Relaxed point defects in HfTi3N4 (Cmmm)

Each is one defect in a periodic cell, named by the atoms that it adds and removes. Nearby atoms may have rearranged, and its site needn't be the most stable one. Unless it was free, the lattice is the bulk crystal's, which may come from another functional.

One interstitial H atom (HHf6N24Ti18), relaxed in r2SCAN with the lattice free:
49
Lattice="0 -8.6484 0 -3.0484 -12.9726 -6.1361 12.204 25.9452 6.1309" pbc="T T T"
N -1.558 -17.292 -4.614
Ti -1.511 -15.138 -4.608
N -1.485 -12.97 -4.596
Ti -1.515 -10.807 -4.633
N -0.009 -10.851 -3.06
Hf -0.002 -8.653 -3.07
N 0.01 -6.461 -3.077
Ti 0.016 -4.336 -3.073
N 3.051 -2.139 -3.063
Ti 1.525 -6.494 -1.546
N 1.498 -4.332 -1.543
Ti 1.535 -2.17 -1.532
Ti 4.568 -2.166 -1.529
N 4.463 -0.073 -1.537
N 1.563 -0.008 -1.535
Ti 4.607 2.142 -1.529
N 4.629 4.312 -1.542
N 0.009 -6.463 -0.015
Ti 0.011 -4.331 -0.003
N 3.051 -2.137 -0.001
Ti 3.044 -0.012 -0.006
Hf 6.107 0.018 -0.025
N 3.07 2.122 -0.018
Hf 3.062 4.319 -0.008
Ti 6.106 4.335 0.007
N 6.106 6.469 -0.016
Hf 9.15 12.963 -0.003
N 6.105 2.264 0.133
N 4.546 0.003 1.517
N 4.618 4.329 1.535
N 7.593 4.336 1.541
Ti 4.571 6.483 1.53
Ti 7.636 6.497 1.509
N 7.671 8.661 1.511
Ti 7.628 10.821 1.543
Ti 4.576 2.166 1.554
N 9.159 15.237 2.92
Ti 9.158 8.659 3.045
Ti 6.098 4.318 3.061
N 6.117 6.449 3.068
Hf 6.114 8.639 3.056
N 9.159 10.794 3.068
Hf 9.158 12.99 3.078
H 9.156 14.178 4.594
Ti 10.657 15.114 4.582
N 10.635 17.284 4.594
Ti 10.696 19.455 4.582
N 10.802 21.548 4.589
N 12.196 23.746 6.121

One Hf vacancy (Hf11N48Ti36), relaxed in r2SCAN:
95
Lattice="6.0981 -8.6307 0 6.0981 8.6307 0 -6.0981 0 9.1806" pbc="T T T"
N 6.098 -6.418 0
Hf 3.049 -4.315 0
Ti 6.098 -4.242 0
N 6.098 -2.167 0
N 3.045 -2.123 0
N 9.151 -2.123 0
Ti 2.958 0 0
Hf 6.098 0 0
Ti 9.239 0 0
N 3.045 2.123 0
N 9.151 2.123 0
N 6.098 2.167 0
Ti 6.098 4.242 0
Hf 3.049 4.315 0
N 6.098 6.418 0
Ti 4.624 -6.542 1.452
N 4.616 -4.32 1.526
N 7.58 -4.32 1.526
Ti 1.474 -2.089 1.452
Ti 4.566 -2.138 1.541
Ti 7.631 -2.138 1.541
N 1.608 0 1.545
N 4.529 0 1.532
N 7.667 0 1.532
N 10.588 0 1.545
Ti 1.474 2.089 1.452
Ti 4.566 2.138 1.541
Ti 7.631 2.138 1.541
N 4.616 4.32 1.526
N 7.58 4.32 1.526
Ti 4.624 6.542 1.452
N 0 -2.189 3.032
Hf 0 0 2.956
N 0 2.189 3.032
N 3.055 -6.508 3.056
Hf 3.049 -4.315 3.055
Ti 6.098 -4.309 3.059
N 6.098 -2.187 3.07
N 3.044 -2.122 3.056
Ti 3.083 0 3.101
Hf 6.098 0 3.094
Ti 9.113 0 3.101
N 3.044 2.122 3.056
N 6.098 2.187 3.07
Hf 3.049 4.315 3.055
Ti 6.098 4.309 3.059
N 3.055 6.508 3.056
Ti 1.523 -6.48 4.614
Ti 4.575 -6.48 4.566
N 1.482 -4.315 4.59
N 4.616 -4.315 4.59
Ti 1.523 -2.15 4.566
Ti 4.575 -2.15 4.614
N -1.552 0 4.554
N 1.552 0 4.554
N 4.546 0 4.627
N 7.65 0 4.627
Ti 1.523 2.15 4.566
Ti 4.575 2.15 4.614
N 1.482 4.315 4.59
N 4.616 4.315 4.59
Ti 1.523 6.48 4.614
Ti 4.575 6.48 4.566
N 3.044 -6.508 6.125
Ti 0 -4.309 6.122
Hf 3.049 -4.315 6.125
N 0 -2.187 6.111
N 6.098 -2.189 6.149
N 3.055 -2.122 6.125
Ti -3.015 0 6.079
Hf 0 0 6.087
Ti 3.015 0 6.079
N 3.055 2.122 6.125
N 0 2.187 6.111
N 6.098 2.189 6.149
Ti 0 4.309 6.122
Hf 3.049 4.315 6.125
N 3.044 6.508 6.125
Hf 6.098 0 6.225
Ti -1.532 -2.138 7.64
Ti 1.532 -2.138 7.64
N -4.49 0 7.635
N -1.569 0 7.649
N 1.569 0 7.649
N 4.49 0 7.635
Ti -1.532 2.138 7.64
Ti 1.532 2.138 7.64
Ti 1.474 -6.542 7.729
N -1.482 -4.32 7.655
N 1.482 -4.32 7.655
Ti 4.624 -2.089 7.729
Ti 4.624 2.089 7.729
N -1.482 4.32 7.655
N 1.482 4.32 7.655
Ti 1.474 6.542 7.729

One Ti vacancy (Hf12N48Ti35), relaxed in r2SCAN:
95
Lattice="6.0981 -8.6307 0 6.0981 8.6307 0 -6.0981 0 9.1806" pbc="T T T"
Ti 6.114 -4.355 0.038
N 9.149 -2.135 0.006
Ti 3.033 0.039 0.038
Hf 0.042 0.055 0.032
N 9.151 2.126 0
N 6.094 2.19 0
Hf 3.007 4.26 0.032
N 6.096 6.45 0.006
Ti 4.648 -6.452 1.53
N 4.616 -4.312 1.53
N 7.566 -4.221 1.53
Ti 1.507 -2.218 1.53
Ti 4.574 -2.158 1.53
Ti 7.64 -2.097 1.53
N 1.581 -0.095 1.53
N 4.531 -0.004 1.53
N 7.665 0.028 1.53
N 10.637 0.005 1.53
Ti 4.499 2.137 1.53
Ti 7.623 2.158 1.53
N 4.608 4.31 1.53
N 7.581 4.288 1.53
Ti 4.574 6.473 1.53
Ti 6.114 -4.355 3.022
Ti 3.033 0.039 3.022
Hf 0.042 0.055 3.028
Hf 3.007 4.26 3.028
N 3.053 -6.505 3.06
Hf 3.057 -4.326 3.067
N -0.002 -2.18 3.054
N 6.099 -2.19 3.061
N 3.048 -2.126 3.061
Hf 6.09 0.01 3.067
Ti 9.158 0.014 3.064
N 3.114 2.115 3.122
N -0.064 2.2 3.122
N 6.094 2.19 3.06
Ti 6.088 4.301 3.064
N 3.051 6.496 3.054
Ti 1.525 2.158 4.54
Ti 1.525 -6.473 4.609
Ti 4.535 -6.477 4.625
N 1.481 -4.317 4.594
N 4.614 -4.317 4.592
Ti 1.521 -2.164 4.581
Ti 4.574 -2.158 4.602
Ti 7.626 -2.151 4.581
N -1.559 0.004 4.581
N 1.574 -0.002 4.581
N 4.533 0.002 4.592
N 7.667 0.001 4.594
Ti 4.613 2.161 4.625
N 1.475 4.317 4.581
N 4.608 4.311 4.581
Ti 4.574 6.473 4.567
N 3.037 -6.503 6.146
Ti -0.002 -4.315 6.135
Hf 3.044 -4.312 6.135
N -0.001 -2.189 6.115
N 6.098 -2.189 6.126
N 3.05 -2.127 6.126
Ti -3.047 -0.001 6.135
Hf 0.005 -0.003 6.105
Ti 3.051 -0.001 6.105
Hf 6.103 -0.003 6.135
N 3.037 2.128 6.094
N 0.012 2.187 6.094
N 6.11 2.187 6.146
Ti -0.002 4.316 6.105
Hf 3.044 4.318 6.105
N 3.05 6.504 6.115
N -1.484 -4.317 7.649
Ti -1.525 -2.158 7.639
N -1.565 0.002 7.649
N 1.568 0.001 7.647
Ti -1.486 2.161 7.616
Ti 1.525 2.158 7.631
Ti 4.535 2.154 7.616
N 1.481 4.314 7.647
Ti 1.525 -6.473 7.701
N 1.475 -4.314 7.66
Ti 1.528 -2.151 7.659
Ti 4.574 -2.158 7.674
N -4.524 -0.002 7.66
N 4.54 0.004 7.659
N -1.49 4.311 7.659
Ti 1.521 6.467 7.659
N -0.064 -6.43 9.119
N -2.985 2.115 9.119
N 0.001 -2.19 9.18
N -3.05 -2.126 9.18
Hf -0.008 0.01 9.174
Ti 3.06 0.014 9.177
Ti -0.011 4.301 9.177
Hf 3.057 4.305 9.174

One N vacancy (Hf12N47Ti36), relaxed in r2SCAN:
95
Lattice="6.0981 -8.6307 0 6.0981 8.6307 0 -6.0981 0 9.1806" pbc="T T T"
Hf 3.058 -4.328 0
Ti 6.098 -4.232 0
N 6.098 -2.186 0
N 3.052 -2.127 0
N 9.145 -2.127 0
Ti 3.044 0.011 0
Hf 6.098 -0.005 0
Ti 9.153 0.011 0
N 3.042 2.124 0
N 9.155 2.124 0
N 6.098 2.187 0
Hf 3.04 4.303 0
Ti 6.098 4.299 0
N 6.098 6.459 0
Hf 6.098 8.621 0
N 4.623 -4.333 1.523
N 7.573 -4.333 1.523
Ti 4.577 -2.179 1.534
Ti 7.62 -2.179 1.534
Ti 1.527 -2.137 1.53
N 1.572 -0.001 1.53
N 4.531 -0.005 1.532
N 7.666 -0.005 1.532
N 10.625 -0.001 1.53
Ti 4.568 2.164 1.509
Ti 7.628 2.164 1.509
N 4.616 4.325 1.529
N 7.58 4.325 1.529
Ti 4.571 6.494 1.53
Ti 4.513 -6.488 1.592
Ti 1.585 2.143 1.592
Hf 0 0.006 3.048
N 6.098 2.191 3.047
N 3.03 -6.507 3.069
Hf 3.055 -4.311 3.056
Ti 6.098 -4.315 3.052
N 0 -2.186 3.058
N 6.098 -2.191 3.06
N 3.051 -2.125 3.065
Ti 3.037 -0.003 3.05
Hf 6.098 0.004 3.064
Ti 9.159 -0.003 3.05
N 3.068 2.123 3.069
N 0 2.191 3.065
Hf 3.043 4.32 3.056
Ti 6.098 4.311 3.062
N 3.047 6.505 3.065
N 1.482 -4.315 4.589
N 4.616 -4.315 4.592
Ti -1.514 -2.158 4.588
Ti 1.514 -2.158 4.588
Ti 4.584 -2.158 4.593
Ti 7.612 -2.158 4.593
N -1.567 -0.001 4.589
N 1.567 -0.001 4.589
N 4.531 -0.001 4.592
N 7.665 -0.001 4.592
Ti -1.515 2.16 4.587
Ti 1.515 2.16 4.587
Ti 4.583 2.16 4.594
Ti 7.613 2.16 4.594
N 1.482 4.316 4.592
N 4.616 4.316 4.589
N 3.068 -6.507 6.112
Ti 0 -4.315 6.128
Hf 3.043 -4.311 6.125
N 0 -2.191 6.12
N 6.098 -2.186 6.123
N 3.047 -2.125 6.116
Ti -3.061 -0.003 6.13
Hf 0 0.004 6.117
Ti 3.061 -0.003 6.13
Hf 6.098 0.006 6.133
N 3.03 2.123 6.112
N 0 2.191 6.133
N 6.098 2.191 6.115
Ti 0 4.311 6.118
Hf 3.055 4.32 6.125
N 3.051 6.505 6.116
Ti 1.585 -6.488 7.588
Ti -1.522 -2.179 7.647
Ti 1.522 -2.179 7.647
N -1.567 -0.005 7.649
N 1.567 -0.005 7.649
Ti 4.513 2.143 7.588
N -1.475 -4.333 7.657
N 1.475 -4.333 7.657
Ti 4.571 -2.137 7.65
N -4.526 -0.001 7.65
N 4.526 -0.001 7.65
Ti -1.53 2.164 7.671
Ti 1.53 2.164 7.671
N -1.482 4.325 7.652
N 1.482 4.325 7.652
Ti 1.527 6.494 7.65
